Relaxed surfaces of CoCuZnGa (F-43m)

Miller indices refer to the conventional cell with roughly a = 5.8 Å. A slab's termination, or an adsorbate's site, needn't be the most stable one. Unless it was free, the lattice is the bulk crystal's, which may come from another functional.

A (110) slab (6 Co, 6 Cu, 6 Ga and 6 Zn atoms), relaxed in RPBE:
24
Lattice="4.2038 0 0 0 5.8978 0 0 0 24.6494" pbc="T T F"
Zn 2.102 1.44 6.879
Ga 2.102 4.501 6.895
Cu 0 3 7.106
Co 0 5.861 7.227
Co 2.102 2.941 9.128
Cu 2.102 5.891 9.146
Ga 0 1.481 9.171
Zn 0 4.409 9.224
Zn 2.102 1.472 11.243
Ga 2.102 4.409 11.249
Cu 0 2.933 11.306
Co 0 5.895 11.303
Co 2.102 2.946 13.347
Cu 2.102 5.881 13.344
Ga 0 1.46 13.4
Zn 0 4.421 13.406
Zn 2.102 1.46 15.426
Cu 0 2.942 15.504
Ga 2.102 4.43 15.479
Co 0 5.891 15.521
Co 2.102 2.913 17.423
Cu 2.102 0.051 17.544
Ga 0 1.552 17.755
Zn 0 4.389 17.771

A (110) slab with H added as an adsorbate (12 Co, 12 Cu, 12 Ga, 1 H and 12 Zn atoms, net moment 0.2 μB), relaxed in RPBE with the first 24 atoms held:
49
Lattice="4.2038 5.8978 0 -4.2038 5.8978 0 0 0 24.6494" pbc="T T F"
Ga -2.102 4.501 5.645
Ga 2.102 4.501 5.645
Zn -2.102 7.338 5.629
Zn 2.102 7.338 5.629
Cu 0 3 5.856
Cu 0 8.898 5.856
Co 0 5.861 5.977
Co 0 11.759 5.977
Ga 0 1.481 7.921
Cu -2.102 5.891 7.896
Cu 2.102 5.891 7.896
Ga 0 7.378 7.921
Co -2.102 8.839 7.878
Co 2.102 8.839 7.878
Zn 0 4.409 7.974
Zn 0 10.306 7.974
Ga -2.102 4.409 9.999
Ga 2.102 4.409 9.999
Zn -2.102 7.37 9.993
Zn 2.102 7.37 9.993
Cu 0 2.933 10.056
Co 0 5.895 10.053
Cu 0 8.83 10.056
Co 0 11.793 10.053
Zn 0.002 4.418 12.145
Cu -2.1 5.889 12.068
Cu 2.104 5.887 12.111
Co -2.1 8.847 12.113
Co 2.102 8.83 12.089
Zn 0.002 10.318 12.149
Ga 0.003 1.46 12.158
Ga 0 7.359 12.153
Cu 0.008 2.95 14.249
Ga -2.1 4.43 14.171
Ga 2.102 4.43 14.249
Zn -2.1 7.318 14.18
Zn 2.106 7.385 14.207
Cu -0.003 8.843 14.249
Co 0.015 5.875 14.25
Co -0.012 11.77 14.27
Co -2.123 3.057 16.203
Co -2.12 8.735 16.174
Cu -2.126 5.888 16.309
Cu 2.075 5.997 16.312
Ga -0.045 1.555 16.48
Zn 0.07 4.381 16.506
Ga 0.009 7.459 16.484
Zn -0.104 10.282 16.494
H -1.873 4.325 17.222

A (110) slab with S added as an adsorbate (12 Co, 12 Cu, 12 Ga, 1 S and 12 Zn atoms, net moment 0.4 μB), relaxed in RPBE with the first 24 atoms held:
49
Lattice="4.2038 5.8978 0 -4.2038 5.8978 0 0 0 24.6494" pbc="T T F"
Ga -2.102 4.501 5.645
Ga 2.102 4.501 5.645
Zn -2.102 7.338 5.629
Zn 2.102 7.338 5.629
Cu 0 3 5.856
Cu 0 8.898 5.856
Co 0 5.861 5.977
Co 0 11.759 5.977
Ga 0 1.481 7.921
Cu -2.102 5.891 7.896
Cu 2.102 5.891 7.896
Ga 0 7.378 7.921
Co -2.102 8.839 7.878
Co 2.102 8.839 7.878
Zn 0 4.409 7.974
Zn 0 10.306 7.974
Ga -2.102 4.409 9.999
Ga 2.102 4.409 9.999
Zn -2.102 7.37 9.993
Zn 2.102 7.37 9.993
Cu 0 2.933 10.056
Co 0 5.895 10.053
Cu 0 8.83 10.056
Co 0 11.793 10.053
Co -2.095 2.968 12.107
Zn 0.012 4.42 12.149
Cu -2.096 5.873 12.095
Cu 2.108 5.896 12.077
Co -2.095 8.819 12.092
Zn 0.002 10.318 12.147
Ga 0.012 1.466 12.162
Ga 0.003 7.362 12.162
Ga 2.121 4.416 14.155
Zn -2.082 7.334 14.183
Zn 2.122 7.359 14.16
Cu 0.007 2.977 14.264
Ga -2.081 4.456 14.298
Co 0.036 5.864 14.272
Cu 0.038 8.875 14.261
Co 0.006 11.76 14.269
Co -2.069 8.872 16.124
Cu 2.135 5.89 16.254
Co 2.135 8.673 16.264
Ga 0.024 1.548 16.437
Cu -2.067 6.143 16.415
Ga 0.043 7.449 16.438
Zn 0.065 4.407 16.579
Zn 0.005 10.306 16.576
S -2.066 4.326 17.856
